Relaxed structures: R-3m Sr3V2O8(0001) on Pm-3m SrTiO3(100)

3 cells of Sr3V2O8(0001) on 5 of SrTiO3(100), with [1-210] along [011]; the film is strained by −1.1% and −4.8% in the plane and +2.2% along its normal. The learned potential PET-MAD placed the film on the substrate, for up to three pairs of terminations. DFT then relaxed up to 6 Å on each side of the interface, with the rest of the substrate held and the rest of the film rigid, and the same atoms of each slab alone.

The interface (147 O, 52 Sr, 25 Ti and 18 V atoms), relaxed in r2SCAN+rVV10:
242
Lattice="3.902 3.902 0 -11.7059 7.804 0 0 0 51.84" pbc="T T F"
O -1.954 1.948 6.685
O 1.948 1.948 6.685
O -5.856 5.85 6.685
O -1.954 5.85 6.685
O -5.856 9.752 6.685
Sr -3.898 3.904 6.893
Sr 0.004 3.904 6.893
Sr -11.702 7.806 6.893
Sr -7.8 7.806 6.893
Sr -3.898 7.806 6.893
O -0.001 1.949 8.63
Ti -1.95 1.952 8.585
Ti 1.952 1.952 8.585
O -1.952 3.9 8.63
O 1.95 3.9 8.63
O -7.805 5.851 8.63
Ti -5.852 5.854 8.585
O -3.903 5.851 8.63
Ti -1.95 5.854 8.585
O -0.001 5.851 8.63
O -9.756 7.802 8.63
O -5.854 7.802 8.63
O -1.952 7.802 8.63
O -7.805 9.753 8.63
Ti -5.852 9.756 8.585
Sr 0.002 0.001 10.638
O -1.952 1.949 10.596
O 1.95 1.949 10.596
Sr -3.9 3.903 10.638
Sr 0.002 3.903 10.638
O -5.854 5.851 10.596
O -1.952 5.851 10.596
Sr -7.802 7.805 10.638
Sr -3.9 7.805 10.638
O -5.854 9.753 10.596
Ti -1.951 1.951 12.531
O 0 1.951 12.531
Ti 1.951 1.951 12.531
O -5.853 3.902 12.531
O -1.951 3.902 12.531
O 1.951 3.902 12.531
O -7.804 5.853 12.531
Ti -5.853 5.853 12.531
O -3.902 5.853 12.531
Ti -1.951 5.853 12.531
O 0 5.853 12.531
O -9.755 7.804 12.531
O -5.853 7.804 12.531
O -7.804 9.755 12.531
Ti -5.853 9.755 12.531
Sr 0 0 14.482
O -1.951 1.951 14.482
O 1.951 1.951 14.482
Sr -3.902 3.902 14.482
Sr 0 3.902 14.482
O -5.853 5.853 14.482
O -1.951 5.853 14.482
Sr -7.804 7.804 14.482
Sr -3.902 7.804 14.482
O -5.853 9.755 14.482
Ti -1.951 1.951 16.433
O 0 1.951 16.433
Ti 1.951 1.951 16.433
O -5.853 3.902 16.433
O -1.951 3.902 16.433
O 1.951 3.902 16.433
O -7.804 5.853 16.433
Ti -5.853 5.853 16.433
O -3.902 5.853 16.433
Ti -1.951 5.853 16.433
O 0 5.853 16.433
O -9.755 7.804 16.433
O -5.853 7.804 16.433
O -7.804 9.755 16.433
Ti -5.853 9.755 16.433
Sr 0 0 18.384
O -1.951 1.951 18.384
O 1.951 1.951 18.384
Sr -3.902 3.902 18.384
Sr 0 3.902 18.384
O -5.853 5.853 18.384
O -1.951 5.853 18.384
Sr -7.804 7.804 18.384
Sr -3.902 7.804 18.384
O -5.853 9.755 18.384
Ti -1.95 5.808 20.238
O -1.966 3.903 20.297
O -3.911 5.846 20.287
O -7.813 5.905 20.343
O -0.023 5.857 20.283
O -9.767 7.827 20.287
O -1.982 7.804 20.303
Ti -9.714 9.736 20.343
O -7.8 9.768 20.349
Ti -5.818 9.769 20.337
Ti -1.944 1.919 20.351
O -0.003 1.952 20.402
O 1.94 3.89 20.353
Ti -5.833 5.821 20.374
O -5.834 7.847 20.412
Sr -3.972 3.811 22.233
O -1.987 5.863 22.184
O -2.071 1.969 22.257
Sr 0.038 3.814 22.34
O -5.832 5.799 22.274
Sr -7.706 7.829 22.32
Sr -3.921 7.8 22.332
Sr -11.633 7.846 22.37
O -9.679 9.673 22.365
O -5.848 9.942 22.358
Ti -2.037 5.669 23.939
O 1.964 3.943 24.024
O -2.134 3.86 24.057
O -3.915 5.885 24.091
O -7.699 6.027 24.147
O -5.821 7.941 24.147
Ti -2.008 1.931 24.2
O -0.138 1.984 24.199
O -0.167 5.782 24.193
O -1.949 7.761 24.236
Ti -5.758 5.675 24.307
Ti -9.598 9.843 24.279
Ti -5.647 9.755 24.258
O -9.715 7.949 24.547
O -7.759 9.878 24.455
Sr -7.383 7.796 26.176
Sr 0.055 0.602 26.258
O 1.625 2.68 26.338
O -5.684 5.841 26.286
O -2.312 1.61 26.355
Sr -0.966 6.738 26.436
O -5.178 9.471 26.386
O -0.729 4.108 26.904
O -3.308 4.556 27
V 0.906 4.064 27.106
O -3.297 7.238 27.164
V -4.262 5.888 27.389
O -9.483 8.018 27.435
O -7.555 10.129 27.362
V -5.917 10.299 27.698
O -6.815 7.447 28.725
O 0 1.34 28.787
Sr -2.136 3.155 28.806
O 1.233 4.114 28.797
O -0.892 6.505 28.785
O -4.655 5.689 29.034
Sr -7.207 4.818 29.084
Sr -9.065 9.736 29.089
O -5.507 9.913 29.297
V -1.22 6.332 30.431
V -6.514 7.658 30.398
V -0.1 1.112 30.466
O -1.831 4.789 30.841
O 3.249 3.49 30.999
O -2.279 7.516 31.025
O -4.93 7.944 31.015
O -1.099 2.311 31.082
O -6.967 6.187 31.148
O -7.609 8.79 31.05
O -10.269 9.185 31.149
O -3.627 2.686 31.18
Sr 0.857 4.132 31.61
Sr -4.346 5.432 31.61
Sr -9.549 6.733 31.61
Sr -2.197 3.272 33.111
Sr -3.498 8.475 33.111
Sr -8.7 9.776 33.111
O 0.416 2.628 33.7
O -4.787 3.929 33.7
O 2.341 4.575 33.701
O -0.214 5.217 33.674
O -2.861 5.875 33.701
O -5.417 6.518 33.674
O -8.064 7.176 33.701
O -10.62 7.818 33.674
O -6.088 9.131 33.7
V -0.028 1.104 34.317
V -1.329 6.307 34.317
V -6.531 7.607 34.317
O -2.208 3.293 35.548
O -3.509 8.495 35.548
O -8.712 9.796 35.548
Sr 0.847 4.138 35.789
Sr -4.356 5.439 35.789
Sr -9.559 6.74 35.789
O 0.001 1.07 36.029
O -1.3 6.272 36.029
O -6.503 7.573 36.029
V -2.179 3.265 37.26
V -3.48 8.467 37.26
V -8.683 9.768 37.26
O 1.907 3.052 37.902
O -0.647 3.697 37.876
O -3.296 4.353 37.902
O -5.849 4.998 37.876
O 1.279 5.645 37.881
O -3.923 6.946 37.881
O -9.126 8.246 37.881
O -4.596 9.556 37.902
O -7.15 10.201 37.876
Sr -0.01 1.097 38.466
Sr -1.311 6.299 38.466
Sr -6.514 7.6 38.466
Sr 0.838 4.14 39.968
Sr -4.365 5.44 39.968
Sr -9.568 6.741 39.968
O 1.51 1.53 40.495
O -3.693 2.831 40.495
O 3.44 3.495 40.52
O -1.763 4.795 40.52
O -6.966 6.096 40.52
O -4.993 8.034 40.495
O -1.051 2.147 40.572
O -2.352 7.35 40.572
O -7.554 8.651 40.572
V -2.18 3.268 41.134
V -3.48 8.47 41.134
V -8.683 9.771 41.134
O 0.643 4.181 42.397
O -4.56 5.481 42.397
O -9.762 6.782 42.397
Sr 0.117 1.046 42.67
Sr -1.184 6.249 42.67
Sr -6.386 7.549 42.67
O -2.278 3.285 42.838
O -3.579 8.488 42.838
O -8.781 9.789 42.838
V 0.864 4.104 44.099
V -4.338 5.404 44.099
V -9.541 6.705 44.099
O 2.369 4.704 44.603
O -2.833 6.005 44.603
O -8.036 7.305 44.603
O 0.658 2.533 44.709
O -4.545 3.833 44.709
O -5.845 9.036 44.709
O -0.329 5.041 44.834
O -5.531 6.342 44.834
O -10.734 7.642 44.834
Sr -2.101 3.217 45.147
Sr -3.402 8.42 45.147
Sr -8.604 9.721 45.147

The strained slab of R-3m Sr3V2O8(0001) alone (72 O, 27 Sr and 18 V atoms), relaxed in r2SCAN+rVV10:
117
Lattice="3.902 3.902 0 -11.7059 7.804 0 0 0 32" pbc="T T F"
Sr -0.036 1.161 6.66
Sr -1.337 6.363 6.66
Sr -6.539 7.664 6.66
O 2.1 3.31 6.936
O -3.103 4.611 6.936
O -8.305 5.911 6.936
O -0.597 3.622 6.977
O -5.8 4.922 6.977
O -7.101 10.125 6.977
O -2.86 1.907 7.284
O -4.161 7.109 7.284
O -9.363 8.41 7.284
V 0.851 4.166 7.682
V -4.351 5.467 7.682
V -9.554 6.768 7.682
O -0.203 0.957 8.963
O -1.504 6.16 8.963
O -6.706 7.461 8.963
Sr -2.114 3.458 9.134
Sr -3.414 8.66 9.134
Sr -8.617 9.961 9.134
O 0.806 3.839 9.37
O -4.397 5.14 9.37
O -9.599 6.44 9.37
V -0.023 1.115 10.657
V -1.324 6.317 10.657
V -6.526 7.618 10.657
O -3.647 2.784 11.175
O -4.948 7.986 11.175
O -10.151 9.287 11.175
O -1.08 2.274 11.271
O 3.439 3.521 11.331
O -1.764 4.822 11.331
O -6.967 6.123 11.331
O -2.381 7.477 11.271
O -7.583 8.777 11.271
Sr 0.858 4.133 11.815
Sr -4.344 5.433 11.815
Sr -9.547 6.734 11.815
Sr -2.195 3.273 13.317
Sr -3.496 8.476 13.317
Sr -8.699 9.777 13.317
O 0.418 2.629 13.905
O -4.785 3.93 13.905
O 2.343 4.576 13.906
O -0.213 5.218 13.88
O -2.86 5.876 13.906
O -5.415 6.518 13.88
O -8.062 7.177 13.906
O -10.618 7.819 13.88
O -6.086 9.132 13.905
V -0.026 1.105 14.523
V -1.327 6.308 14.523
V -6.53 7.608 14.523
O -2.207 3.293 15.754
O -3.507 8.496 15.754
O -8.71 9.797 15.754
Sr 0.849 4.139 15.995
Sr -4.354 5.44 15.995
Sr -9.557 6.741 15.995
O 0.002 1.071 16.235
O -1.298 6.273 16.235
O -6.501 7.574 16.235
V -2.178 3.266 17.465
V -3.478 8.468 17.465
V -8.681 9.769 17.465
O 1.909 3.053 18.108
O -0.645 3.698 18.082
O -3.294 4.354 18.108
O -5.848 4.999 18.082
O 1.281 5.646 18.087
O -3.922 6.947 18.087
O -9.124 8.247 18.087
O -4.595 9.556 18.108
O -7.148 10.201 18.082
Sr -0.009 1.098 18.672
Sr -1.309 6.3 18.672
Sr -6.512 7.601 18.672
Sr 0.839 4.141 20.174
Sr -4.363 5.441 20.174
Sr -9.566 6.742 20.174
O 1.512 1.531 20.701
O -3.691 2.832 20.701
O 3.441 3.496 20.725
O -1.761 4.796 20.725
O -6.964 6.097 20.725
O -4.992 8.035 20.701
O -1.049 2.148 20.778
O -2.35 7.351 20.778
O -7.553 8.652 20.778
V -2.178 3.269 21.34
V -3.479 8.471 21.34
V -8.681 9.772 21.34
O 0.645 4.182 22.603
O -4.558 5.482 22.603
O -9.761 6.783 22.603
Sr 0.119 1.047 22.876
Sr -1.182 6.25 22.876
Sr -6.385 7.55 22.876
O -2.276 3.286 23.044
O -3.577 8.489 23.044
O -8.78 9.79 23.044
V 0.866 4.105 24.305
V -4.337 5.405 24.305
V -9.539 6.706 24.305
O 2.371 4.705 24.809
O -2.832 6.006 24.809
O -8.034 7.306 24.809
O 0.66 2.533 24.915
O -4.543 3.834 24.915
O -5.843 9.037 24.915
O -0.327 5.042 25.04
O -5.53 6.343 25.04
O -10.732 7.643 25.04
Sr -2.099 3.218 25.353
Sr -3.4 8.421 25.353
Sr -8.603 9.722 25.353

The interface (147 O, 52 Sr, 25 Ti and 18 V atoms), relaxed in r2SCAN+rVV10:
242
Lattice="3.902 3.902 0 -11.7059 7.804 0 0 0 51.84" pbc="T T F"
O -5.815 3.937 6.645
O -1.913 3.937 6.645
O 1.989 3.937 6.645
O -9.717 7.839 6.645
O -5.815 7.839 6.645
Ti -2.012 1.905 6.739
Ti 1.89 1.905 6.739
O 0.046 1.98 6.651
Ti -5.914 5.806 6.739
Ti -2.012 5.806 6.739
O -7.758 5.881 6.651
O -3.856 5.881 6.651
O 0.046 5.881 6.651
Ti -5.914 9.708 6.739
O -7.758 9.783 6.651
Sr -3.937 3.886 8.479
Sr -0.035 3.886 8.479
Sr 3.867 3.886 8.479
Sr -7.839 7.787 8.479
Sr -3.937 7.788 8.479
O -1.932 1.957 8.579
O -5.834 5.859 8.579
O -1.932 5.859 8.579
O -9.736 9.761 8.579
O -5.834 9.761 8.579
Ti -1.994 1.948 10.547
Ti 1.908 1.948 10.547
O 0.022 1.952 10.53
O -5.825 3.902 10.53
O -1.923 3.902 10.53
O 1.979 3.903 10.53
Ti -5.896 5.85 10.547
Ti -1.994 5.85 10.547
O -7.782 5.854 10.53
O -3.88 5.854 10.53
O 0.022 5.854 10.53
O -9.727 7.804 10.53
O -5.825 7.805 10.53
O -7.782 9.756 10.53
Ti -5.896 9.752 10.547
Sr 0 0 12.469
O -1.951 1.951 12.469
O 1.951 1.951 12.469
Sr -3.902 3.902 12.469
Sr 0 3.902 12.469
O -5.853 5.853 12.469
O -1.951 5.853 12.469
Sr -7.804 7.804 12.469
Sr -3.902 7.804 12.469
O -5.853 9.755 12.469
Ti -1.951 1.951 14.42
O 0 1.951 14.42
Ti 1.951 1.951 14.42
O -5.853 3.902 14.42
O -1.951 3.902 14.42
O 1.951 3.902 14.42
O -7.804 5.853 14.42
Ti -5.853 5.853 14.42
O -3.902 5.853 14.42
Ti -1.951 5.853 14.42
O 0 5.853 14.42
O -9.755 7.804 14.42
O -5.853 7.804 14.42
O -7.804 9.755 14.42
Ti -5.853 9.755 14.42
Sr 0 0 16.371
O -1.951 1.951 16.371
O 1.951 1.951 16.371
Sr -3.902 3.902 16.371
Sr 0 3.902 16.371
O -5.853 5.853 16.371
O -1.951 5.853 16.371
Sr -7.804 7.804 16.371
Sr -3.902 7.804 16.371
O -5.853 9.755 16.371
Ti -1.951 1.951 18.322
O 0 1.951 18.322
Ti 1.951 1.951 18.322
O -5.853 3.902 18.322
O -1.951 3.902 18.322
O 1.951 3.902 18.322
O -7.804 5.853 18.322
Ti -5.853 5.853 18.322
O -3.902 5.853 18.322
Ti -1.951 5.853 18.322
O 0 5.853 18.322
O -9.755 7.804 18.322
O -5.853 7.804 18.322
O -7.804 9.755 18.322
Ti -5.853 9.755 18.322
Sr 0.002 0.003 20.222
O 1.954 1.954 20.236
Sr -3.938 3.89 20.246
Sr -0.028 3.877 20.226
O -5.863 5.855 20.248
Sr -7.769 7.814 20.218
Sr -3.886 7.805 20.225
O -2.014 1.982 20.289
O -1.911 5.815 20.292
O -5.82 9.772 20.262
O 1.953 3.882 22.113
O -3.899 5.936 22.084
O -9.709 7.848 22.145
Ti -2.045 1.854 22.245
O -0.038 1.955 22.222
O -7.744 5.91 22.213
O -5.802 7.881 22.243
O -7.75 9.804 22.225
Ti -5.778 9.822 22.198
Ti 1.956 1.956 22.253
O -2.103 3.841 22.343
O -5.793 3.894 22.284
O -0.071 5.706 22.346
Ti -5.794 5.837 22.293
Ti -2.048 5.78 22.296
Sr -7.606 7.971 23.944
Sr -0.173 3.668 24.002
Sr -11.641 7.783 23.965
Sr -3.925 7.958 24.004
O 1.968 1.996 24.113
O -5.716 5.926 24.142
O -1.992 1.715 24.213
Sr -4.056 3.636 24.184
O -2.193 5.831 24.243
O -5.711 9.962 24.178
Sr 1.752 4.737 26.472
Sr -3.227 5.891 26.529
Sr -9.176 6.736 26.501
O -7.055 8.629 26.618
O -3.92 8.569 26.623
O -7.843 11.236 26.585
O -0.096 2.621 26.681
O -5.25 3.861 26.661
O -2.666 3.367 26.802
O -0.651 5.203 27.188
O -5.606 6.418 27.292
O -9.563 9.063 27.327
V -8.041 9.732 27.445
V -1.153 3.623 27.54
V -6.312 4.915 27.453
O 1.952 4.232 28.825
O -8.448 6.64 28.82
O -3.277 5.359 28.859
Sr -4.208 2.914 29.013
Sr -5.528 8.057 29.025
Sr 0.545 1.19 29.05
O -6.411 4.4 29.107
O -7.449 9.906 29.065
O -1.179 3.16 29.198
V 1.739 4.256 30.512
V -3.347 5.643 30.528
V -8.555 6.929 30.488
O 0.619 5.41 31.021
O -4.541 6.745 31.006
O -9.735 8.051 30.962
O 1.245 2.737 31.09
O -1.844 6.15 31.13
O -7.053 7.456 31.091
O -0.66 0.732 31.216
O -3.749 4.141 31.219
O -5.05 9.345 31.215
Sr -1.208 3.438 31.651
Sr -6.411 4.739 31.651
Sr -7.712 9.941 31.651
Sr 0.941 1.278 33.153
Sr -0.36 6.481 33.153
Sr -5.563 7.781 33.153
O -1.649 1.934 33.741
O 2.924 3.222 33.715
O 0.276 3.881 33.742
O -2.279 4.523 33.715
O -4.926 5.182 33.742
O -7.482 5.824 33.715
O -2.95 7.137 33.741
O -8.152 8.438 33.741
O -6.227 10.384 33.742
V 1.809 4.312 34.359
V -3.393 5.613 34.359
V -8.596 6.913 34.359
O 0.93 1.298 35.59
O -0.371 6.501 35.59
O -5.574 7.801 35.59
Sr -1.218 3.445 35.83
Sr -6.421 4.745 35.83
Sr -7.721 9.948 35.83
O 1.838 4.278 36.071
O -3.365 5.579 36.071
O -8.567 6.879 36.071
V 0.959 1.27 37.301
V -0.342 6.473 37.301
V -5.545 7.774 37.301
O -0.158 2.358 37.943
O -2.712 3.003 37.918
O -5.36 3.659 37.943
O -0.785 4.951 37.923
O -5.988 6.252 37.923
O -11.191 7.553 37.923
O -4.012 8.206 37.918
O -6.661 8.862 37.943
O -9.215 9.507 37.918
Sr 1.827 4.305 38.508
Sr -3.376 5.606 38.508
Sr -8.579 6.906 38.508
Sr -1.227 3.446 40.009
Sr -6.43 4.746 40.009
Sr -7.73 9.949 40.009
O -0.555 0.837 40.537
O -1.855 6.039 40.537
O -7.058 7.34 40.537
O 1.375 2.801 40.561
O -3.828 4.101 40.561
O 0.786 5.356 40.614
O -4.416 6.656 40.614
O -9.619 7.957 40.614
O -5.128 9.304 40.561
V 0.958 1.273 41.175
V -0.342 6.476 41.175
V -5.545 7.777 41.175
O -1.422 3.487 42.438
O -6.624 4.788 42.438
O -7.925 9.99 42.438
Sr 1.954 4.254 42.711
Sr -3.248 5.555 42.711
Sr -8.451 6.856 42.711
O 0.86 1.291 42.879
O -0.441 6.494 42.879
O -5.644 7.794 42.879
V -1.2 3.41 44.14
V -6.403 4.71 44.14
V -7.704 9.913 44.14
O 0.305 4.01 44.645
O -4.898 5.311 44.645
O -6.199 10.514 44.645
O -1.407 1.839 44.751
O -2.707 7.041 44.751
O -7.91 8.342 44.751
O 2.809 3.047 44.875
O -2.393 4.347 44.875
O -7.596 5.648 44.875
Sr 1.037 1.223 45.189
Sr -0.264 6.426 45.189
Sr -5.466 7.726 45.189
